Relaxed structures from a DFT study of Al on B's site at the coherent twin boundary on (111) in BAs (F-43m); a rotation twin

They can include metastable forms, forms that only their symmetry keeps from distorting, and reference structures, such as a clean host or a free molecule. Many lattices were held, and may come from another functional. Learned potentials proposed many of the starting structures, and made any amorphous part.

The perfect crystal (BAs), relaxed in r2SCAN with the lattice free:
{"group": "F-43m", "cell": {"a": 4.787}, "sites": [["As", "4c", 0.25, 0.25, 0.25], ["B", "4a", 0, 0, 0]]}

A periodic cell with the fault and no guest (BAs), relaxed in r2SCAN:
{"group": "P6_3mc", "cell": {"a": 3.385, "c": 33.204}, "sites": [["As", "2a", 0, 0, 0.1879], ["As", "2a", 0, 0, 0.4382], ["As", "2b", "1/3", "2/3", 0.1046], ["As", "2b", "1/3", "2/3", 0.2718], ["As", "2b", "1/3", "2/3", 0.5214], ["As", "2b", "1/3", "2/3", 0.8549], ["B", "2a", 0, 0, 0.0006], ["B", "2a", 0, 0, 0.2509], ["B", "2b", "1/3", "2/3", 0.1669], ["B", "2b", "1/3", "2/3", 0.3341], ["B", "2b", "1/3", "2/3", 0.5838], ["B", "2b", "1/3", "2/3", 0.9174]]}

A periodic cell with the fault and a point defect at one site (1 Al, 144 As and 143 B atoms), relaxed in r2SCAN:
288
Lattice="10.1538 -5.8623 0 0 11.7246 0 0 0 33.2042" pbc="T T T"
As 5.068 -2.925 2.03
As 8.459 -2.93 2.038
As 0 0.001 2.046
As 3.386 0.003 2.039
As 6.769 0.001 2.043
As 1.694 2.932 2.038
As 5.086 2.937 2.03
As 8.462 2.93 2.038
As 0 5.853 2.03
As 3.384 5.863 2.043
As 6.768 5.865 2.038
As 1.691 8.792 2.038
B 6.754 -3.899 2.71
B 1.694 -0.977 2.733
B 5.075 -0.974 2.731
B 8.461 -0.979 2.731
B 0 1.957 2.733
B 3.399 1.964 2.71
B 6.772 1.956 2.731
B 1.693 4.884 2.731
B 5.079 4.888 2.731
B 8.46 4.886 2.733
B 0 7.8 2.71
B 3.382 7.818 2.731
As 6.746 -3.894 4.769
As 1.696 -0.978 4.806
As 5.074 -0.972 4.805
As 8.459 -0.98 4.805
As 0 1.959 4.806
As 3.407 1.968 4.769
As 6.773 1.955 4.805
As 1.694 4.882 4.805
As 5.079 4.89 4.805
As 8.457 4.884 4.806
As -0.001 7.791 4.769
As 3.38 7.817 4.805
B 8.425 -4.863 5.451
B 3.386 -1.954 5.5
B 6.763 -1.949 5.495
B 1.729 0.999 5.451
B 5.083 0.981 5.495
B 8.461 0.971 5.495
B 0 3.911 5.501
B 3.39 3.913 5.495
B 6.768 3.909 5.5
B 1.692 6.833 5.495
B 5.07 6.844 5.495
B 0 9.729 5.451
As 8.277 -4.778 7.499
As 1.876 1.084 7.499
As -0.001 9.559 7.499
As 3.381 -1.951 7.575
As 6.743 -1.924 7.575
As 8.449 0.941 7.575
As 5.114 0.986 7.575
As -0.001 3.905 7.575
As 3.41 3.938 7.575
As 6.772 3.911 7.575
As 1.704 6.803 7.575
As 5.038 6.848 7.575
B 5.069 -2.926 8.269
B 8.421 -2.882 8.267
Al 0 0.001 8.284
B 3.446 0.011 8.267
B 6.769 0.001 8.27
B 5.084 2.936 8.269
B 8.439 2.874 8.267
B 1.732 2.98 8.267
B -0.001 5.855 8.269
B 3.384 5.863 8.27
B 6.707 5.874 8.267
B 1.714 8.736 8.267
As 5.075 -2.93 10.367
As 8.455 -2.93 10.37
As 3.387 0.006 10.37
As 6.769 0.001 10.369
As 1.698 2.932 10.37
As 5.078 2.933 10.367
As 8.464 2.927 10.37
As 0 5.862 10.367
As 3.384 5.863 10.369
As 6.765 5.868 10.37
As 1.689 8.789 10.37
As -0.001 0.001 10.602
B 8.432 -4.868 11.125
B 3.383 -1.953 11.062
B 6.766 -1.953 11.069
B 1.72 0.994 11.125
B 5.078 0.98 11.069
B 8.462 0.975 11.069
B -0.001 3.908 11.062
B 3.386 3.909 11.069
B 6.769 3.909 11.062
B 1.691 6.837 11.069
B 5.074 6.842 11.069
B -0.001 9.738 11.125
As 3.383 -1.953 13.136
As 6.765 -1.953 13.141
As 5.079 0.98 13.141
As 8.462 0.974 13.141
As -0.001 3.907 13.136
As 3.387 3.91 13.141
As 6.77 3.909 13.135
As 1.691 6.836 13.141
As 5.074 6.842 13.141
As 8.438 -4.872 13.177
As 1.715 0.991 13.177
As 0 9.744 13.177
B 1.695 -0.979 13.838
B 5.075 -0.975 13.829
B 8.46 -0.979 13.829
B -0.001 1.958 13.838
B 6.771 1.955 13.829
B 1.692 4.883 13.829
B 5.078 4.887 13.828
B 8.458 4.884 13.838
B 3.382 7.817 13.829
B 6.753 -3.899 13.853
B 3.399 1.963 13.853
B -0.001 7.799 13.853
As 6.76 -3.903 15.916
As 1.694 -0.978 15.908
As 5.076 -0.976 15.902
As 8.461 -0.978 15.902
As 0 1.956 15.908
As 3.393 1.959 15.916
As 6.77 1.955 15.902
As 1.692 4.884 15.902
As 5.077 4.886 15.902
As 8.459 4.884 15.908
As 0 7.807 15.916
As 3.383 7.817 15.902
B 5.071 -2.928 16.6
B 8.459 -2.93 16.596
B -0.001 0 16.593
B 3.386 0.001 16.596
B 6.769 0 16.591
B 1.694 2.932 16.596
B 5.082 2.934 16.6
B 8.461 2.929 16.596
B 0 5.856 16.6
B 3.384 5.862 16.591
B 6.767 5.863 16.596
B 1.692 8.791 16.596
As 5.074 -2.93 18.668
As 8.461 -2.931 18.666
As 0 -0.001 18.665
As 3.385 0 18.666
As 6.769 0 18.663
As 1.692 2.931 18.666
As 5.08 2.932 18.668
As 8.461 2.93 18.666
As 0 5.858 18.668
As 3.384 5.862 18.663
As 6.768 5.862 18.666
As 1.692 8.793 18.666
B 8.461 -4.886 19.354
B 3.383 -1.954 19.358
B 6.768 -1.954 19.354
B 1.692 0.976 19.354
B 5.078 0.977 19.354
B 8.461 0.975 19.354
B 0 3.906 19.357
B 3.385 3.908 19.354
B 6.77 3.908 19.357
B 1.692 6.838 19.354
B 5.076 6.839 19.354
B 0 9.77 19.354
As 8.462 -4.886 21.424
As 3.384 -1.954 21.426
As 6.769 -1.954 21.425
As 1.692 0.976 21.425
As 5.077 0.976 21.425
As 8.461 0.976 21.425
As 0 3.907 21.426
As 3.385 3.908 21.424
As 6.77 3.908 21.426
As 1.692 6.838 21.425
As 5.076 6.839 21.424
As 0 9.77 21.425
B 6.769 -3.909 22.113
B 1.692 -0.978 22.115
B 5.077 -0.978 22.114
B 8.461 -0.978 22.114
B 0 1.953 22.114
B 3.385 1.953 22.113
B 6.769 1.953 22.114
B 1.692 4.884 22.114
B 5.077 4.885 22.114
B 8.462 4.885 22.114
B 0 7.815 22.113
B 3.384 7.816 22.114
As 6.769 -3.909 24.182
As 1.692 -0.977 24.183
As 5.077 -0.978 24.183
As 8.462 -0.978 24.183
As 0 1.953 24.183
As 3.385 1.954 24.182
As 6.77 1.953 24.183
As 1.693 4.885 24.183
As 5.077 4.885 24.183
As 8.462 4.885 24.183
As 0 7.816 24.182
As 3.385 7.816 24.183
B 5.077 -2.932 24.873
B 8.461 -2.932 24.873
B 0 -0.001 24.873
B 3.385 0 24.873
B 6.769 -0.001 24.873
B 1.692 2.93 24.873
B 5.077 2.93 24.873
B 8.462 2.93 24.873
B 0 5.862 24.873
B 3.385 5.862 24.873
B 6.769 5.862 24.873
B 1.692 8.793 24.873
As 5.077 -2.931 26.964
As 8.461 -2.932 26.964
As 0 0 26.963
As 3.385 0 26.964
As 6.769 0 26.964
As 1.692 2.931 26.964
As 5.077 2.931 26.964
As 8.462 2.931 26.964
As 0 5.862 26.964
As 3.385 5.862 26.964
As 6.769 5.862 26.964
As 1.692 8.793 26.964
B 6.769 -3.908 27.659
B 1.692 -0.977 27.658
B 5.077 -0.977 27.658
B 8.462 -0.977 27.658
B 0 1.953 27.658
B 3.385 1.954 27.659
B 6.77 1.954 27.658
B 1.693 4.885 27.658
B 5.077 4.885 27.658
B 8.462 4.885 27.657
B 0 7.816 27.659
B 3.385 7.816 27.658
As 6.769 -3.908 29.726
As 1.691 -0.976 29.724
As 5.077 -0.977 29.724
As 8.461 -0.977 29.724
As 0 1.953 29.724
As 3.385 1.954 29.726
As 6.769 1.954 29.724
As 1.692 4.885 29.724
As 5.077 4.886 29.724
As 8.462 4.886 29.724
As 0 7.816 29.726
As 3.384 7.817 29.724
B 8.462 -4.885 30.414
B 3.383 -1.953 30.411
B 6.769 -1.953 30.414
B 1.692 0.977 30.414
B 5.077 0.977 30.414
B 8.461 0.977 30.414
B 0 3.907 30.411
B 3.385 3.909 30.414
B 6.771 3.909 30.411
B 1.693 6.839 30.414
B 5.077 6.84 30.414
B 0 9.771 30.414
As 8.462 -4.885 32.485
As 3.382 -1.952 32.479
As 6.768 -1.953 32.484
As 1.692 0.977 32.485
As 5.078 0.978 32.484
As 8.461 0.976 32.484
As 0 3.906 32.479
As 3.385 3.909 32.484
As 6.772 3.91 32.479
As 1.692 6.839 32.484
As 5.076 6.841 32.484
As 0 9.771 32.485
B 5.072 -2.927 33.167
B 8.462 -2.93 33.172
B 0 0.001 33.177
B 3.385 0.001 33.172
B 6.769 0.001 33.175
B 1.692 2.932 33.172
B 5.082 2.935 33.167
B 8.461 2.932 33.172
B 0 5.857 33.167
B 3.385 5.863 33.175
B 6.769 5.863 33.172
B 1.693 8.794 33.172

A periodic cell with the fault and a point defect at one site (1 Al, 144 As and 143 B atoms), relaxed in r2SCAN:
288
Lattice="10.1538 -5.8623 0 0 11.7246 0 0 0 33.2042" pbc="T T T"
As 5.075 -2.931 2.041
As 8.461 -2.931 2.044
As -0.001 0 2.045
As 3.384 0 2.045
As 6.767 0.001 2.041
As 10.153 -0.001 2.041
As 1.692 2.931 2.045
As 5.076 2.931 2.044
As 8.462 2.932 2.041
As 3.384 5.861 2.041
As 6.769 5.863 2.041
As 1.692 8.793 2.044
B 6.766 -3.906 2.729
B 1.692 -0.976 2.735
B 5.077 -0.977 2.732
B 8.458 -0.976 2.729
B 0 1.954 2.735
B 3.384 1.954 2.736
B 6.771 1.956 2.73
B 1.692 4.886 2.732
B 5.079 4.887 2.73
B 8.46 4.885 2.732
B 0 7.814 2.729
B 3.384 7.814 2.729
As 6.764 -3.905 4.798
As 10.152 -3.907 4.807
As 5.077 -0.977 4.802
As 8.457 -0.974 4.798
As 3.385 1.955 4.807
As 6.773 1.957 4.798
As 1.692 4.887 4.802
As 5.081 4.888 4.798
As 8.46 4.885 4.802
As 0 7.812 4.798
As 3.384 7.812 4.798
As 1.692 10.747 4.807
B 6.768 -1.953 5.495
B 10.146 -1.948 5.484
B 1.692 0.977 5.506
B 5.085 0.981 5.484
B 8.461 0.977 5.492
B 3.391 3.915 5.484
B 6.77 3.909 5.495
B 10.152 3.9 5.484
B 1.692 6.839 5.495
B 5.077 6.84 5.492
B 8.452 6.843 5.484
B 3.386 9.762 5.484
As 10.144 -1.941 7.548
As 5.093 0.979 7.548
As 3.394 3.922 7.548
As 10.147 3.894 7.548
As 8.445 6.841 7.548
As 3.391 9.756 7.548
As 6.77 -1.955 7.569
As 1.692 0.977 7.583
As 8.461 0.977 7.563
As 6.767 3.908 7.569
As 1.692 6.842 7.569
As 5.076 6.84 7.563
B 3.42 -0.02 8.215
B 1.692 2.973 8.215
B 10.118 5.842 8.215
B 8.464 -2.933 8.256
B 6.777 0 8.263
B 10.15 0.008 8.263
B 5.074 2.93 8.256
B 8.456 2.925 8.263
B 3.388 5.87 8.263
B 6.761 5.862 8.263
B 1.692 8.798 8.256
B 5.082 8.787 8.263
As 3.576 -0.11 10.28
As 1.692 3.152 10.28
As 9.963 5.753 10.28
As 8.465 -2.933 10.354
As 6.809 -0.004 10.364
As 10.138 0.037 10.364
As 5.073 2.93 10.354
As 8.437 2.9 10.364
As 3.4 5.9 10.364
As 6.73 5.858 10.364
As 1.692 8.798 10.354
As 5.101 8.762 10.364
B 6.776 -1.958 11.057
B 10.129 -1.897 11.056
Al 1.692 0.977 11.054
B 5.139 0.971 11.056
B 8.461 0.977 11.066
B 6.762 3.904 11.057
B 10.117 3.859 11.055
B 3.409 3.966 11.056
B 1.692 6.848 11.057
B 5.077 6.84 11.066
B 8.399 6.833 11.056
B 3.421 9.721 11.056
As 3.389 -1.955 13.135
As 6.774 -1.956 13.131
As 5.08 0.974 13.135
As 8.461 0.977 13.138
As 0.001 3.913 13.135
As 3.383 3.913 13.135
As 6.765 3.906 13.131
As 10.149 3.907 13.135
As 1.693 6.845 13.131
As 5.077 6.84 13.138
As 8.458 6.837 13.135
As 1.692 0.977 13.36
B 6.769 -3.908 13.829
B 5.081 -0.979 13.826
B 8.462 -0.977 13.829
B 6.769 1.954 13.829
B 1.692 4.891 13.826
B 5.076 4.885 13.829
B 8.457 4.883 13.826
B 0 7.817 13.829
B 3.385 7.817 13.829
B 10.125 -3.891 13.881
B 3.413 1.971 13.882
B 1.692 10.715 13.881
As 6.768 -3.906 15.905
As 10.131 -3.894 15.937
As 5.078 -0.978 15.901
As 8.459 -0.976 15.905
As 3.408 1.968 15.938
As 6.771 1.956 15.905
As 1.692 4.887 15.901
As 5.079 4.886 15.905
As 8.46 4.885 15.901
As 0.001 7.815 15.905
As 3.384 7.815 15.905
As 1.692 10.721 15.937
B 5.075 -2.931 16.593
B 8.447 -2.923 16.617
B 3.388 -0.002 16.6
B 6.769 0.002 16.593
B 10.153 -0.001 16.593
B 1.692 2.936 16.6
B 5.091 2.94 16.617
B 8.463 2.931 16.593
B 3.386 5.861 16.593
B 6.77 5.864 16.593
B 10.15 5.86 16.6
B 1.692 8.777 16.617
As 5.076 -2.931 18.666
As 8.453 -2.927 18.68
As 3.387 -0.001 18.67
As 6.768 0.001 18.666
As 1.692 2.934 18.67
As 5.085 2.936 18.68
As 8.462 2.932 18.666
As 0 5.862 18.666
As 3.385 5.862 18.666
As 6.77 5.863 18.666
As 10.152 5.861 18.67
As 1.692 8.784 18.68
B 8.46 -4.885 19.36
B 6.764 -1.951 19.364
B 10.152 -1.953 19.36
B 1.692 0.977 19.356
B 5.078 0.978 19.36
B 8.461 0.977 19.355
B 3.386 3.909 19.36
B 6.774 3.911 19.364
B 1.692 6.833 19.364
B 5.077 6.839 19.355
B 0 9.769 19.36
B 3.384 9.769 19.36
As 8.461 -4.885 21.43
As 3.385 -1.954 21.43
As 6.766 -1.952 21.432
As 1.692 0.977 21.428
As 5.077 0.977 21.43
As 8.461 0.977 21.427
As 0 3.909 21.43
As 3.385 3.909 21.43
As 6.772 3.91 21.432
As 1.692 6.836 21.432
As 5.077 6.839 21.427
As -0.001 9.77 21.43
B 6.768 -3.908 22.118
B 1.692 -0.977 22.117
B 5.075 -0.977 22.121
B 8.46 -0.977 22.118
B -0.001 1.954 22.117
B 3.384 1.954 22.117
B 6.77 1.954 22.118
B 1.692 4.884 22.121
B 5.077 4.886 22.118
B 8.462 4.886 22.121
B -0.001 7.815 22.118
B 3.384 7.815 22.118
As 6.768 -3.908 24.186
As 1.692 -0.977 24.186
As 5.076 -0.977 24.188
As 8.461 -0.977 24.186
As 0 1.954 24.186
As 3.384 1.954 24.186
As 6.769 1.954 24.186
As 1.692 4.884 24.188
As 5.077 4.885 24.186
As 8.462 4.885 24.188
As -0.001 7.816 24.186
As 3.384 7.816 24.186
B 5.076 -2.932 24.877
B 8.461 -2.931 24.876
B 0 0 24.877
B 3.384 0 24.877
B 6.769 0 24.877
B 1.692 2.93 24.877
B 5.076 2.931 24.876
B 8.461 2.931 24.877
B -0.001 5.862 24.877
B 3.384 5.862 24.877
B 6.769 5.862 24.877
B 1.692 8.793 24.876
As 5.076 -2.932 26.969
As 8.461 -2.932 26.968
As -0.001 0 26.968
As 3.384 0 26.969
As 6.768 0 26.968
As 1.692 2.931 26.969
As 5.076 2.931 26.968
As 8.461 2.931 26.968
As -0.001 5.862 26.968
As 3.384 5.862 26.968
As 6.768 5.862 26.968
As 1.692 8.793 26.968
B 6.769 -3.909 27.662
B 1.692 -0.977 27.662
B 5.076 -0.977 27.663
B 8.461 -0.978 27.662
B -0.001 1.954 27.662
B 3.384 1.954 27.663
B 6.768 1.954 27.662
B 1.692 4.885 27.663
B 5.076 4.885 27.662
B 8.461 4.885 27.662
B 0 7.816 27.662
B 3.384 7.816 27.662
As 6.769 -3.909 29.729
As 1.691 -0.977 29.729
As 5.076 -0.977 29.729
As 8.461 -0.978 29.729
As -0.001 1.954 29.729
As 3.384 1.954 29.729
As 6.768 1.954 29.729
As 1.692 4.885 29.729
As 5.076 4.885 29.729
As 8.461 4.885 29.729
As -0.001 7.816 29.729
As 3.384 7.816 29.729
B 8.461 -4.885 30.418
B 3.384 -1.954 30.418
B 6.769 -1.954 30.418
B 1.692 0.977 30.418
B 5.076 0.977 30.418
B 8.461 0.977 30.417
B 0 3.908 30.418
B 3.384 3.908 30.418
B 6.768 3.908 30.418
B 1.692 6.839 30.418
B 5.076 6.839 30.417
B -0.001 9.771 30.418
As 8.461 -4.885 32.488
As 3.383 -1.954 32.488
As 6.769 -1.954 32.488
As 1.691 0.977 32.489
As 5.075 0.977 32.488
As 8.461 0.977 32.487
As -0.001 3.907 32.488
As 3.384 3.907 32.488
As 6.768 3.908 32.488
As 1.691 6.839 32.488
As 5.076 6.839 32.487
As 0 9.771 32.488
B 5.076 -2.931 33.175
B 8.461 -2.931 33.178
B -0.001 0 33.178
B 3.384 0 33.178
B 6.768 0 33.176
B 1.692 2.931 33.178
B 5.076 2.931 33.178
B 8.461 2.931 33.175
B -0.001 5.862 33.176
B 3.384 5.862 33.176
B 6.769 5.863 33.176
B 1.692 8.794 33.178

A periodic cell with the fault and a point defect at one site (1 Al, 144 As and 143 B atoms), relaxed in r2SCAN:
288
Lattice="10.1538 -5.8623 0 0 11.7246 0 0 0 33.2042" pbc="T T T"
As 8.438 -2.918 2.005
As 3.388 -0.002 2.042
As 6.767 0.004 2.042
As 10.151 -0.003 2.042
As 1.692 2.936 2.042
As 5.1 2.945 2.005
As 8.465 2.931 2.042
As 3.386 5.859 2.042
As 6.771 5.866 2.042
As 10.149 5.86 2.042
As 1.692 8.767 2.005
As 5.072 8.793 2.042
B 6.763 -3.905 2.733
B 10.116 -3.886 2.686
B 5.078 -0.978 2.737
B 8.456 -0.974 2.733
B 3.422 1.976 2.686
B 6.775 1.957 2.733
B 1.692 4.887 2.736
B 5.082 4.889 2.733
B 8.46 4.884 2.736
B -0.001 7.81 2.733
B 3.384 7.81 2.733
B 1.692 10.704 2.686
As 9.967 -3.801 4.734
As 3.57 2.062 4.734
As 1.692 10.533 4.734
As 5.075 -0.976 4.812
As 8.437 -0.949 4.814
As 10.141 1.919 4.814
As 6.805 1.961 4.814
As 1.692 4.883 4.812
As 5.101 4.913 4.814
As 8.463 4.886 4.812
As 3.396 7.781 4.814
As 6.732 7.823 4.814
B 6.763 -1.951 5.508
B 10.117 -1.905 5.504
Al 1.692 0.977 5.5
B 5.137 0.984 5.504
B 8.461 0.977 5.507
B 6.775 3.912 5.508
B 10.129 3.852 5.504
B 3.421 3.958 5.504
B 1.692 6.832 5.508
B 5.077 6.839 5.507
B 8.4 6.846 5.504
B 3.409 9.714 5.504
As 8.459 -4.882 7.586
As 6.765 -1.952 7.584
As 10.149 -1.955 7.586
As 5.079 0.981 7.586
As 8.461 0.977 7.582
As 3.389 3.908 7.586
As 6.773 3.91 7.584
As 1.692 6.835 7.584
As 5.077 6.839 7.582
As 0.002 9.766 7.586
As 3.382 9.767 7.586
As 1.692 0.977 7.8
B 8.457 -2.929 8.28
B 3.409 -0.014 8.333
B 6.769 0.002 8.278
B 10.151 -0.001 8.278
B 5.081 2.934 8.28
B 8.463 2.93 8.278
B 1.692 2.96 8.333
B 10.129 5.848 8.333
B 3.386 5.861 8.278
B 6.769 5.864 8.278
B 1.692 8.789 8.28
B 5.075 8.792 8.278
As 8.462 -2.932 10.377
As 3.404 -0.011 10.412
As 6.772 0 10.375
As 10.153 0.002 10.375
As 5.076 2.93 10.377
As 8.46 2.929 10.375
As 1.692 2.954 10.412
As 3.386 5.864 10.375
As 6.767 5.862 10.375
As 10.134 5.851 10.412
As 1.692 8.794 10.377
As 5.078 8.791 10.375
B 6.77 -1.955 11.071
B 10.147 -1.946 11.086
B 1.692 0.977 11.079
B 5.087 0.978 11.086
B 8.461 0.977 11.071
B 3.391 3.916 11.085
B 6.768 3.907 11.071
B 10.15 3.898 11.085
B 1.692 6.84 11.071
B 5.077 6.839 11.071
B 8.451 6.841 11.085
B 3.388 9.761 11.085
As 8.456 -4.883 13.149
As 6.769 -1.954 13.141
As 10.149 -1.951 13.149
As 1.693 0.977 13.146
As 5.082 0.979 13.149
As 8.462 0.977 13.141
As 3.389 3.911 13.149
As 6.77 3.908 13.14
As 1.693 6.839 13.141
As 5.077 6.839 13.141
As 0 9.764 13.149
As 3.386 9.764 13.149
B 6.766 -3.907 13.834
B 10.152 -3.908 13.833
B 5.078 -0.978 13.832
B 8.458 -0.976 13.834
B 3.387 1.955 13.833
B 6.772 1.955 13.834
B 1.692 4.886 13.832
B 5.08 4.886 13.834
B 8.461 4.884 13.832
B 0 7.812 13.834
B 3.385 7.812 13.834
B 1.692 10.745 13.833
As 6.768 -3.908 15.903
As 1.693 -0.978 15.902
As 5.078 -0.978 15.902
As 8.46 -0.977 15.903
As 0 1.954 15.902
As 3.385 1.954 15.902
As 6.771 1.954 15.903
As 1.693 4.885 15.902
As 5.079 4.886 15.903
As 8.462 4.885 15.902
As 0 7.814 15.903
As 3.385 7.814 15.903
B 5.076 -2.932 16.593
B 8.461 -2.931 16.591
B 0 -0.001 16.591
B 3.385 -0.001 16.591
B 6.769 0 16.593
B 1.693 2.931 16.591
B 5.078 2.931 16.591
B 8.462 2.931 16.593
B 0 5.861 16.593
B 3.385 5.861 16.593
B 6.77 5.862 16.593
B 1.693 8.792 16.591
As 5.077 -2.932 18.662
As 8.462 -2.932 18.661
As 0 0 18.661
As 3.385 -0.001 18.661
As 6.769 0 18.662
As 1.693 2.931 18.661
As 5.077 2.931 18.661
As 8.462 2.931 18.662
As 0 5.861 18.662
As 3.385 5.861 18.662
As 6.77 5.862 18.662
As 1.693 8.793 18.661
B 1.692 0.976 19.35
B 8.462 -4.886 19.351
B 3.384 -1.955 19.351
B 6.769 -1.955 19.351
B 5.077 0.977 19.351
B 8.462 0.977 19.351
B 0 3.907 19.351
B 3.385 3.907 19.351
B 6.769 3.908 19.351
B 1.692 6.839 19.351
B 5.077 6.839 19.351
B 0 9.77 19.351
As 8.462 -4.886 21.42
As 3.385 -1.954 21.42
As 6.769 -1.955 21.421
As 1.693 0.977 21.42
As 5.077 0.976 21.42
As 8.462 0.976 21.421
As 0 3.908 21.42
As 3.385 3.908 21.42
As 6.77 3.908 21.421
As 1.693 6.839 21.421
As 5.077 6.839 21.421
As 0 9.77 21.42
B 6.769 -3.909 22.11
B 1.692 -0.978 22.109
B 5.077 -0.978 22.11
B 8.462 -0.978 22.11
B 0 1.954 22.109
B 3.385 1.954 22.109
B 6.769 1.954 22.109
B 1.692 4.885 22.109
B 5.077 4.884 22.11
B 8.462 4.885 22.11
B 0 7.816 22.109
B 3.385 7.816 22.109
As 6.77 -3.908 24.178
As 1.692 -0.977 24.178
As 5.077 -0.977 24.178
As 8.462 -0.978 24.178
As 0 1.954 24.178
As 3.385 1.954 24.178
As 6.769 1.954 24.178
As 1.692 4.885 24.178
As 5.077 4.885 24.178
As 8.462 4.885 24.178
As 0 7.816 24.178
As 3.385 7.816 24.178
B 5.077 -2.932 24.868
B 8.462 -2.932 24.869
B 0 0 24.868
B 3.384 0 24.868
B 6.769 0 24.868
B 1.692 2.93 24.868
B 5.077 2.931 24.869
B 8.462 2.931 24.868
B 0 5.862 24.868
B 3.385 5.862 24.868
B 6.769 5.862 24.868
B 1.692 8.793 24.869
As 5.076 -2.932 26.959
As 8.461 -2.931 26.961
As 0.001 0 26.958
As 3.384 0 26.959
As 6.769 0 26.959
As 1.692 2.93 26.958
As 5.077 2.931 26.961
As 8.462 2.931 26.959
As 0 5.862 26.959
As 3.385 5.862 26.959
As 6.769 5.862 26.959
As 1.692 8.793 26.961
B 6.769 -3.908 27.654
B 1.692 -0.977 27.654
B 5.076 -0.976 27.651
B 8.461 -0.977 27.654
B 0 1.954 27.654
B 3.384 1.954 27.655
B 6.77 1.954 27.654
B 1.692 4.883 27.651
B 5.077 4.885 27.654
B 8.463 4.886 27.651
B 0 7.816 27.654
B 3.385 7.816 27.654
As 6.768 -3.908 29.721
As 1.692 -0.977 29.722
As 5.074 -0.976 29.716
As 8.46 -0.977 29.721
As 0 1.954 29.722
As 3.384 1.954 29.722
As 6.77 1.955 29.721
As 1.692 4.882 29.716
As 5.078 4.886 29.721
As 8.464 4.887 29.716
As 0 7.815 29.721
As 3.384 7.815 29.721
B 8.461 -4.885 30.409
B 3.385 -1.954 30.409
B 6.763 -1.951 30.404
B 1.692 0.977 30.413
B 5.077 0.977 30.409
B 8.461 0.977 30.412
B 0 3.909 30.409
B 3.384 3.909 30.409
B 6.775 3.911 30.404
B 1.692 6.833 30.404
B 5.077 6.839 30.412
B 0 9.77 30.409
As 8.46 -4.883 32.479
As 10.151 -1.954 32.479
As 6.759 -1.949 32.47
As 1.692 0.977 32.486
As 5.078 0.979 32.479
As 8.461 0.977 32.484
As 3.387 3.909 32.479
As 6.778 3.914 32.47
As 1.692 6.828 32.47
As 5.076 6.839 32.484
As 0 9.768 32.479
As 3.383 9.768 32.479
B 8.446 -2.922 33.15
B 5.092 2.94 33.15
B 1.692 8.776 33.15
B 5.074 -2.931 33.172
B 3.386 -0.001 33.174
B 6.767 0.002 33.172
B 1.692 2.933 33.174
B 8.464 2.932 33.172
B -0.001 5.86 33.172
B 3.385 5.86 33.172
B 6.771 5.864 33.172
B 10.152 5.862 33.174
